Relaxed structures from a DFT study of Cu substituting for Si at the (112)[1-10] symmetric tilt grain boundary in C11b MoSi2

They can include metastable forms and reference structures, such as a clean host or a free molecule. Learned potentials proposed many of the starting structures, and made any amorphous part.

A slab (1 Cu, 56 Mo and 111 Si atoms), relaxed in r2SCAN with the first 20 atoms held:
168
Lattice="9.056 0 0 4.528 9.0347 0 0 0 40.27" pbc="T T F"
Si 5.659 2.78 17.809
Si 10.187 2.78 17.809
Si 5.659 7.297 17.809
Si 10.187 7.297 17.809
Si 3.395 4.061 18.023
Si 7.923 4.061 18.023
Si 7.923 8.578 18.023
Si 12.451 8.578 18.023
Mo 1.131 0.563 19.155
Mo 5.659 0.563 19.155
Mo 5.659 5.081 19.155
Mo 10.187 5.081 19.155
Si 3.395 4.065 20.284
Si 7.923 4.065 20.284
Si 7.923 8.582 20.284
Si 12.451 8.582 20.284
Si 5.659 2.782 20.499
Si 10.187 2.782 20.499
Si 5.659 7.3 20.499
Si 10.187 7.3 20.499
Si 3.394 2.139 6.499
Si 7.921 2.139 6.499
Si 3.394 6.657 6.499
Si 7.921 6.657 6.499
Mo 5.658 2.81 7.292
Mo 10.186 2.81 7.293
Mo 5.658 7.327 7.292
Mo 10.186 7.327 7.293
Si 3.394 3.994 7.931
Si 7.922 3.994 7.931
Si 7.922 8.511 7.931
Si 12.45 8.511 7.931
Si 1.13 0.598 8.425
Si 5.658 0.598 8.425
Si 5.658 5.115 8.425
Si 10.186 5.115 8.425
Mo 3.394 1.732 9.191
Mo 7.922 1.732 9.191
Mo 3.394 6.25 9.191
Mo 7.922 6.249 9.191
Si 5.658 2.846 9.805
Si 10.186 2.846 9.805
Si 5.658 7.364 9.805
Si 10.186 7.364 9.805
Si 3.394 3.994 10.471
Si 7.922 3.994 10.471
Si 7.922 8.511 10.471
Si 12.45 8.511 10.471
Mo 1.13 0.601 11.131
Mo 5.658 0.601 11.131
Mo 5.658 5.119 11.131
Mo 10.186 5.119 11.131
Si 3.394 1.725 11.763
Si 7.922 1.725 11.763
Si 3.394 6.243 11.763
Si 7.922 6.243 11.763
Si 5.658 2.868 12.449
Si 10.186 2.868 12.449
Si 5.658 7.385 12.449
Si 10.186 7.385 12.449
Mo 3.394 3.997 13.074
Mo 7.922 3.997 13.074
Mo 7.922 8.514 13.074
Mo 12.45 8.514 13.074
Si 1.13 0.598 13.73
Si 5.658 0.598 13.73
Si 5.658 5.115 13.73
Si 10.186 5.115 13.73
Si 3.394 1.743 14.412
Si 7.922 1.743 14.412
Si 3.394 6.261 14.412
Si 7.922 6.261 14.412
Mo 5.658 2.867 15.064
Mo 10.186 2.867 15.064
Mo 5.658 7.384 15.064
Mo 10.186 7.384 15.064
Si 3.394 4.001 15.598
Si 7.922 4.001 15.598
Si 7.922 8.519 15.598
Si 12.45 8.519 15.598
Si 1.131 0.605 16.403
Si 5.659 0.605 16.403
Si 5.659 5.122 16.403
Si 10.187 5.122 16.402
Mo 3.395 1.739 16.955
Mo 7.923 1.739 16.955
Mo 3.395 6.256 16.955
Mo 7.923 6.256 16.955
Mo 3.395 1.741 21.354
Mo 7.923 1.741 21.354
Mo 3.395 6.259 21.353
Mo 7.923 6.259 21.353
Si 1.131 0.606 21.905
Si 5.659 0.606 21.904
Si 5.659 5.125 21.904
Si 10.187 5.124 21.903
Si 3.395 4.003 22.709
Si 7.923 4.003 22.709
Si 7.923 8.52 22.71
Si 12.452 8.52 22.71
Mo 5.659 2.868 23.243
Mo 10.187 2.867 23.243
Mo 5.659 7.385 23.245
Mo 10.187 7.385 23.244
Si 3.395 1.747 23.896
Si 7.923 1.746 23.896
Si 3.396 6.264 23.897
Si 7.923 6.264 23.897
Si 1.131 0.6 24.581
Si 5.659 0.599 24.575
Si 5.659 5.117 24.574
Si 10.187 5.117 24.569
Mo 3.396 4 25.235
Mo 7.923 4 25.235
Mo 7.922 8.517 25.238
Mo 12.453 8.517 25.238
Si 5.66 2.878 25.862
Si 10.187 2.875 25.86
Si 5.66 7.395 25.866
Si 10.188 7.394 25.86
Si 3.396 1.725 26.541
Si 7.923 1.725 26.541
Si 3.397 6.249 26.547
Si 7.922 6.249 26.547
Mo 1.132 0.609 27.183
Mo 5.66 0.606 27.173
Mo 5.66 5.125 27.177
Mo 10.188 5.127 27.162
Si 3.396 4 27.834
Si 7.923 4 27.835
Si 7.919 8.517 27.849
Si 12.456 8.517 27.849
Si 5.66 2.849 28.503
Si 10.188 2.846 28.487
Si 5.66 7.382 28.518
Si 10.188 7.37 28.502
Mo 3.408 1.724 29.137
Mo 7.912 1.724 29.137
Mo 3.401 6.249 29.136
Mo 7.919 6.249 29.136
Si 5.66 0.595 29.802
Si 5.66 5.128 29.806
Si 10.188 5.122 29.772
Si 1.132 0.632 29.894
Si 3.399 3.974 30.451
Si 7.921 3.974 30.451
Si 7.91 8.478 30.495
Si 12.465 8.478 30.495
Mo 10.188 2.934 31.006
Mo 5.66 2.848 31.078
Mo 5.66 7.353 31.094
Mo 10.188 7.362 31.071
Si 3.317 1.658 31.792
Si 8.003 1.657 31.791
Si 3.393 6.221 31.855
Si 7.928 6.221 31.854
Si 10.188 5.1 32.327
Si 5.66 0.596 32.358
Si 5.66 5.108 32.362
Cu 1.132 0.919 32.726
Mo 3.39 3.898 32.953
Mo 7.93 3.898 32.953
Mo 7.959 8.42 32.998
Mo 12.417 8.421 32.998
Si 5.659 3.201 33.729
Si 10.188 3.171 33.715
Si 10.188 7.69 33.716
Si 5.66 7.841 33.679

A slab (1 Cu, 56 Mo and 111 Si atoms), relaxed in r2SCAN with the first 20 atoms held:
168
Lattice="9.056 0 0 4.528 9.0347 0 0 0 40.27" pbc="T T F"
Si 5.659 2.78 17.809
Si 10.187 2.78 17.809
Si 5.659 7.297 17.809
Si 10.187 7.297 17.809
Si 3.395 4.061 18.023
Si 7.923 4.061 18.023
Si 7.923 8.578 18.023
Si 12.451 8.578 18.023
Mo 1.131 0.563 19.155
Mo 5.659 0.563 19.155
Mo 5.659 5.081 19.155
Mo 10.187 5.081 19.155
Si 3.395 4.065 20.284
Si 7.923 4.065 20.284
Si 7.923 8.582 20.284
Si 12.451 8.582 20.284
Si 5.659 2.782 20.499
Si 10.187 2.782 20.499
Si 5.659 7.3 20.499
Si 10.187 7.3 20.499
Cu 9.206 0.41 6.206
Si 12.496 6.892 6.316
Si 7.834 2.241 6.41
Si 3.385 2.168 6.485
Si 7.93 6.696 6.453
Mo 5.626 2.827 7.296
Mo 10.174 2.789 7.283
Mo 5.69 7.304 7.294
Mo 10.197 7.346 7.274
Si 3.358 3.994 7.94
Si 7.926 3.99 7.942
Si 7.936 8.5 7.939
Si 12.392 8.517 7.995
Si 5.644 0.611 8.425
Si 5.646 5.104 8.448
Si 10.184 5.13 8.4
Si 1.164 0.584 8.45
Mo 3.385 1.729 9.19
Mo 7.921 1.735 9.188
Mo 7.931 6.244 9.191
Mo 3.391 6.26 9.181
Si 5.654 2.846 9.806
Si 10.181 2.85 9.799
Si 5.662 7.359 9.8
Si 10.184 7.367 9.796
Si 3.393 3.996 10.473
Si 7.919 3.996 10.476
Si 7.925 8.508 10.475
Si 12.456 8.511 10.491
Mo 1.13 0.601 11.135
Mo 5.658 0.603 11.131
Mo 5.656 5.115 11.135
Mo 10.188 5.119 11.124
Si 3.394 1.726 11.763
Si 7.922 1.729 11.761
Si 3.394 6.242 11.753
Si 7.922 6.242 11.759
Si 5.657 2.868 12.448
Si 10.186 2.869 12.446
Si 5.659 7.384 12.449
Si 10.186 7.385 12.446
Mo 3.393 3.998 13.073
Mo 7.923 3.998 13.073
Mo 7.923 8.514 13.073
Mo 12.45 8.514 13.074
Si 1.13 0.598 13.73
Si 5.658 0.598 13.729
Si 5.658 5.114 13.732
Si 10.186 5.115 13.727
Si 3.394 1.743 14.412
Si 7.922 1.743 14.411
Si 3.394 6.26 14.411
Si 7.923 6.26 14.412
Mo 5.658 2.867 15.063
Mo 10.186 2.867 15.063
Mo 5.658 7.384 15.063
Mo 10.186 7.384 15.062
Si 3.394 4.002 15.598
Si 7.923 4.002 15.598
Si 7.923 8.519 15.598
Si 12.45 8.518 15.599
Si 1.131 0.605 16.402
Si 5.659 0.604 16.402
Si 5.659 5.122 16.403
Si 10.187 5.122 16.401
Mo 3.395 1.739 16.954
Mo 7.922 1.739 16.954
Mo 3.395 6.256 16.954
Mo 7.923 6.256 16.954
Mo 3.395 1.742 21.354
Mo 7.923 1.742 21.354
Mo 3.395 6.259 21.354
Mo 7.923 6.259 21.354
Si 1.131 0.607 21.904
Si 5.659 0.607 21.904
Si 5.659 5.125 21.904
Si 10.187 5.124 21.903
Si 3.395 4.004 22.709
Si 7.923 4.004 22.709
Si 7.923 8.521 22.71
Si 12.451 8.521 22.71
Mo 5.659 2.868 23.244
Mo 10.187 2.869 23.244
Mo 5.659 7.386 23.244
Mo 10.187 7.386 23.244
Si 3.395 1.748 23.897
Si 7.923 1.748 23.897
Si 3.396 6.266 23.897
Si 7.923 6.266 23.897
Si 1.131 0.6 24.575
Si 5.659 0.6 24.573
Si 5.659 5.118 24.573
Si 10.187 5.118 24.574
Mo 3.396 4.001 25.236
Mo 7.923 4.001 25.236
Mo 7.923 8.518 25.237
Mo 12.451 8.518 25.237
Si 5.659 2.879 25.861
Si 10.187 2.878 25.86
Si 5.659 7.395 25.864
Si 10.187 7.395 25.861
Si 3.396 1.731 26.545
Si 7.923 1.731 26.545
Si 3.396 6.248 26.547
Si 7.922 6.247 26.547
Mo 1.131 0.61 27.173
Mo 5.66 0.608 27.174
Mo 5.66 5.128 27.172
Mo 10.187 5.129 27.173
Si 3.396 4.005 27.84
Si 7.923 4.005 27.84
Si 7.921 8.52 27.839
Si 12.454 8.52 27.839
Si 5.66 2.856 28.502
Si 10.188 2.853 28.492
Si 5.66 7.377 28.518
Si 10.188 7.37 28.502
Mo 3.4 1.733 29.132
Mo 7.92 1.734 29.132
Mo 3.393 6.249 29.14
Mo 7.926 6.25 29.14
Si 1.132 0.618 29.819
Si 5.66 0.605 29.789
Si 5.66 5.123 29.788
Si 10.188 5.127 29.8
Si 3.396 3.983 30.468
Si 7.924 3.983 30.468
Si 7.922 8.499 30.465
Si 12.454 8.499 30.465
Mo 5.66 2.865 31.077
Mo 10.188 2.865 31.052
Mo 5.66 7.391 31.051
Mo 10.188 7.375 31.077
Si 3.365 1.724 31.836
Si 7.955 1.724 31.835
Si 3.407 6.258 31.848
Si 7.913 6.258 31.847
Si 5.66 0.594 32.315
Si 5.66 5.136 32.336
Si 1.132 0.549 32.412
Si 10.188 5.11 32.367
Mo 3.388 3.93 32.974
Mo 7.932 3.93 32.973
Mo 7.942 8.493 32.959
Mo 12.433 8.494 32.959
Si 10.187 3.084 33.667
Si 10.188 7.754 33.742
Si 5.66 3.281 33.766

A slab (1 Cu, 56 Mo and 111 Si atoms), relaxed in r2SCAN with the first 20 atoms held:
168
Lattice="9.056 0 0 4.528 9.0347 0 0 0 40.27" pbc="T T F"
Si 5.659 2.78 17.809
Si 10.187 2.78 17.809
Si 5.659 7.297 17.809
Si 10.187 7.297 17.809
Si 3.395 4.061 18.023
Si 7.923 4.061 18.023
Si 7.923 8.578 18.023
Si 12.451 8.578 18.023
Mo 1.131 0.563 19.155
Mo 5.659 0.563 19.155
Mo 5.659 5.081 19.155
Mo 10.187 5.081 19.155
Si 3.395 4.065 20.284
Si 7.923 4.065 20.284
Si 7.923 8.582 20.284
Si 12.451 8.582 20.284
Si 5.659 2.782 20.499
Si 10.187 2.782 20.499
Si 5.659 7.3 20.499
Si 10.187 7.3 20.499
Si 3.394 2.139 6.498
Si 7.922 2.139 6.498
Si 3.394 6.656 6.498
Si 7.922 6.656 6.498
Mo 5.659 2.809 7.292
Mo 10.187 2.809 7.292
Mo 5.659 7.326 7.292
Mo 10.187 7.326 7.292
Si 3.395 3.993 7.931
Si 7.923 3.993 7.931
Si 7.923 8.511 7.931
Si 12.451 8.511 7.931
Si 1.131 0.597 8.425
Si 5.659 0.597 8.425
Si 5.659 5.115 8.425
Si 10.187 5.115 8.425
Mo 3.395 1.732 9.191
Mo 7.923 1.732 9.191
Mo 3.395 6.249 9.191
Mo 7.923 6.249 9.191
Si 5.659 2.846 9.805
Si 10.187 2.846 9.805
Si 5.659 7.363 9.805
Si 10.187 7.363 9.805
Si 3.395 3.993 10.47
Si 7.923 3.993 10.47
Si 7.923 8.511 10.47
Si 12.451 8.511 10.47
Mo 1.131 0.601 11.131
Mo 5.659 0.601 11.131
Mo 5.659 5.118 11.131
Mo 10.187 5.118 11.131
Si 3.395 1.725 11.763
Si 7.923 1.725 11.763
Si 3.395 6.242 11.763
Si 7.923 6.242 11.763
Si 5.659 2.868 12.448
Si 10.187 2.868 12.448
Si 5.659 7.385 12.448
Si 10.187 7.385 12.448
Mo 3.395 3.997 13.073
Mo 7.923 3.997 13.073
Mo 7.923 8.514 13.073
Mo 12.451 8.514 13.073
Si 1.131 0.598 13.729
Si 5.659 0.598 13.729
Si 5.659 5.115 13.729
Si 10.187 5.115 13.729
Si 3.395 1.743 14.412
Si 7.923 1.743 14.412
Si 3.395 6.26 14.412
Si 7.923 6.26 14.412
Mo 5.659 2.866 15.064
Mo 10.187 2.866 15.064
Mo 5.659 7.384 15.064
Mo 10.187 7.384 15.064
Si 3.395 4.001 15.598
Si 7.923 4.001 15.598
Si 7.923 8.519 15.598
Si 12.451 8.519 15.598
Si 1.131 0.605 16.402
Si 5.659 0.605 16.402
Si 5.659 5.122 16.402
Si 10.187 5.122 16.402
Mo 3.395 1.738 16.955
Mo 7.923 1.738 16.955
Mo 3.395 6.256 16.955
Mo 7.923 6.256 16.955
Mo 3.395 1.741 21.354
Mo 7.923 1.741 21.354
Mo 3.395 6.258 21.354
Mo 7.923 6.258 21.354
Si 1.131 0.606 21.904
Si 5.659 0.606 21.904
Si 5.659 5.123 21.904
Si 10.187 5.123 21.904
Si 3.395 4.003 22.71
Si 7.923 4.003 22.71
Si 7.923 8.52 22.71
Si 12.451 8.52 22.71
Mo 5.659 2.867 23.244
Mo 10.187 2.867 23.244
Mo 5.659 7.385 23.243
Mo 10.187 7.384 23.244
Si 3.395 1.746 23.897
Si 7.923 1.746 23.897
Si 3.395 6.263 23.898
Si 7.923 6.263 23.898
Si 1.131 0.599 24.574
Si 5.659 0.598 24.574
Si 5.659 5.115 24.573
Si 10.187 5.116 24.575
Mo 3.395 3.998 25.237
Mo 7.922 3.998 25.237
Mo 7.923 8.515 25.237
Mo 12.451 8.515 25.237
Si 5.659 2.874 25.861
Si 10.187 2.875 25.861
Si 5.659 7.393 25.859
Si 10.187 7.392 25.862
Si 3.394 1.728 26.547
Si 7.923 1.728 26.547
Si 3.395 6.245 26.548
Si 7.923 6.245 26.548
Mo 1.131 0.608 27.17
Mo 5.659 0.605 27.174
Mo 5.659 5.123 27.172
Mo 10.187 5.124 27.174
Si 3.395 3.999 27.842
Si 7.922 3.999 27.842
Si 7.923 8.519 27.841
Si 12.45 8.519 27.841
Si 5.659 2.848 28.505
Si 10.187 2.85 28.502
Si 5.658 7.371 28.491
Si 10.187 7.369 28.506
Mo 3.398 1.731 29.136
Mo 7.919 1.731 29.137
Mo 3.393 6.246 29.138
Mo 7.925 6.246 29.138
Si 1.131 0.613 29.81
Si 5.659 0.604 29.797
Si 5.659 5.116 29.786
Si 10.187 5.123 29.799
Si 3.399 3.974 30.473
Si 7.918 3.974 30.473
Si 7.918 8.496 30.473
Si 12.456 8.496 30.474
Mo 5.659 7.378 31.014
Mo 5.659 2.85 31.085
Mo 10.187 2.862 31.067
Mo 10.187 7.377 31.08
Si 3.359 1.721 31.855
Si 7.958 1.721 31.855
Si 3.398 6.259 31.851
Si 7.92 6.259 31.851
Si 5.659 0.587 32.337
Si 5.658 5.119 32.338
Si 1.131 0.532 32.403
Si 10.187 5.121 32.352
Mo 3.39 3.945 32.978
Mo 7.927 3.946 32.978
Mo 7.922 8.475 32.981
Mo 12.451 8.475 32.981
Cu 5.659 7.176 33.646
Si 10.186 3.19 33.723
Si 5.659 3.259 33.772
Si 10.186 7.764 33.775

A slab (56 Mo and 112 Si atoms), relaxed in r2SCAN with the first 20 atoms held:
168
Lattice="9.056 0 0 4.528 9.0347 0 0 0 40.27" pbc="T T F"
Si 5.659 2.78 17.809
Si 10.187 2.78 17.809
Si 5.659 7.297 17.809
Si 10.187 7.297 17.809
Si 3.395 4.061 18.023
Si 7.923 4.061 18.023
Si 7.923 8.578 18.023
Si 12.451 8.578 18.023
Mo 1.131 0.563 19.155
Mo 5.659 0.563 19.155
Mo 5.659 5.081 19.155
Mo 10.187 5.081 19.155
Si 3.395 4.065 20.284
Si 7.923 4.065 20.284
Si 7.923 8.582 20.284
Si 12.451 8.582 20.284
Si 5.659 2.782 20.499
Si 10.187 2.782 20.499
Si 5.659 7.3 20.499
Si 10.187 7.3 20.499
Si 0.672 0.53 6.188
Si 7.819 1.88 6.546
Si 3.4 2.062 6.543
Si 7.922 6.616 6.518
Si 3.398 6.527 6.555
Mo 5.648 2.827 7.298
Mo 10.181 2.803 7.325
Mo 10.189 7.324 7.284
Mo 5.668 7.381 7.255
Si 12.413 8.55 7.825
Si 3.365 4.003 7.894
Si 7.931 3.956 7.875
Si 7.951 8.521 7.901
Si 5.651 0.608 8.435
Si 5.673 5.105 8.426
Si 10.16 5.129 8.418
Si 1.177 0.591 8.571
Mo 3.389 1.73 9.183
Mo 7.936 1.735 9.186
Mo 3.408 6.255 9.178
Mo 7.912 6.257 9.181
Si 5.66 2.856 9.8
Si 10.186 2.865 9.824
Si 5.657 7.358 9.801
Si 10.194 7.362 9.802
Si 3.401 4.01 10.461
Si 7.921 4.009 10.455
Si 7.933 8.506 10.47
Si 12.453 8.513 10.45
Mo 1.132 0.604 11.144
Mo 5.662 0.605 11.123
Mo 5.661 5.114 11.137
Mo 10.187 5.125 11.127
Si 3.398 1.728 11.766
Si 7.923 1.726 11.769
Si 3.398 6.24 11.763
Si 7.922 6.241 11.759
Si 5.66 2.873 12.446
Si 5.66 7.387 12.447
Si 10.19 7.389 12.447
Si 10.188 2.873 12.455
Mo 3.394 3.997 13.072
Mo 7.927 3.997 13.072
Mo 7.925 8.516 13.072
Mo 12.452 8.515 13.069
Si 1.133 0.597 13.741
Si 5.66 0.598 13.728
Si 5.66 5.115 13.727
Si 10.188 5.117 13.727
Si 3.397 1.745 14.412
Si 7.924 1.745 14.411
Si 3.396 6.261 14.412
Si 7.924 6.261 14.411
Mo 5.66 2.867 15.063
Mo 10.188 2.867 15.068
Mo 5.66 7.383 15.064
Mo 10.188 7.384 15.062
Si 3.396 4.002 15.598
Si 7.924 4.002 15.597
Si 7.924 8.519 15.598
Si 12.451 8.519 15.597
Si 1.132 0.605 16.405
Si 5.66 0.605 16.402
Si 5.66 5.121 16.403
Si 10.188 5.122 16.403
Mo 3.396 1.739 16.955
Mo 7.923 1.739 16.955
Mo 3.396 6.256 16.954
Mo 7.923 6.256 16.954
Mo 3.395 1.741 21.354
Mo 7.923 1.741 21.354
Mo 3.395 6.259 21.354
Mo 7.923 6.259 21.354
Si 1.131 0.606 21.905
Si 5.659 0.606 21.904
Si 5.659 5.124 21.904
Si 10.187 5.124 21.904
Si 3.395 4.004 22.71
Si 7.923 4.004 22.71
Si 7.923 8.521 22.71
Si 12.451 8.521 22.71
Mo 5.658 2.868 23.244
Mo 10.186 2.868 23.244
Mo 5.658 7.386 23.244
Mo 10.186 7.385 23.244
Si 3.394 1.747 23.897
Si 7.922 1.747 23.897
Si 3.395 6.265 23.898
Si 7.922 6.265 23.898
Si 1.13 0.6 24.576
Si 5.658 0.599 24.574
Si 5.658 5.118 24.574
Si 10.186 5.118 24.575
Mo 3.394 4 25.237
Mo 7.922 4 25.237
Mo 7.922 8.517 25.238
Mo 12.45 8.517 25.238
Si 5.658 2.878 25.862
Si 10.186 2.877 25.86
Si 5.658 7.394 25.864
Si 10.186 7.394 25.861
Si 3.394 1.73 26.546
Si 7.922 1.73 26.546
Si 3.395 6.247 26.548
Si 7.921 6.247 26.548
Mo 1.13 0.609 27.173
Mo 5.658 0.607 27.175
Mo 5.658 5.127 27.173
Mo 10.186 5.128 27.174
Si 3.395 4.003 27.841
Si 7.922 4.004 27.841
Si 7.92 8.519 27.84
Si 12.452 8.519 27.84
Si 5.658 2.855 28.503
Si 10.186 2.852 28.493
Si 5.658 7.375 28.519
Si 10.186 7.369 28.503
Mo 3.398 1.732 29.133
Mo 7.918 1.732 29.133
Mo 3.392 6.248 29.141
Mo 7.924 6.248 29.14
Si 1.13 0.618 29.82
Si 5.658 0.604 29.79
Si 5.658 5.122 29.789
Si 10.186 5.126 29.801
Si 3.394 3.982 30.47
Si 7.922 3.982 30.469
Si 7.92 8.498 30.466
Si 12.452 8.498 30.466
Mo 5.658 2.865 31.078
Mo 10.186 2.864 31.053
Mo 5.658 7.389 31.052
Mo 10.186 7.374 31.078
Si 3.363 1.723 31.837
Si 7.953 1.724 31.837
Si 3.405 6.257 31.849
Si 7.911 6.257 31.848
Si 5.658 0.594 32.316
Si 5.658 5.136 32.337
Si 1.13 0.548 32.413
Si 10.186 5.109 32.368
Mo 3.385 3.929 32.975
Mo 7.93 3.929 32.975
Mo 7.94 8.492 32.96
Mo 12.431 8.493 32.961
Si 10.185 3.084 33.669
Si 10.186 7.753 33.743
Si 5.658 3.281 33.768
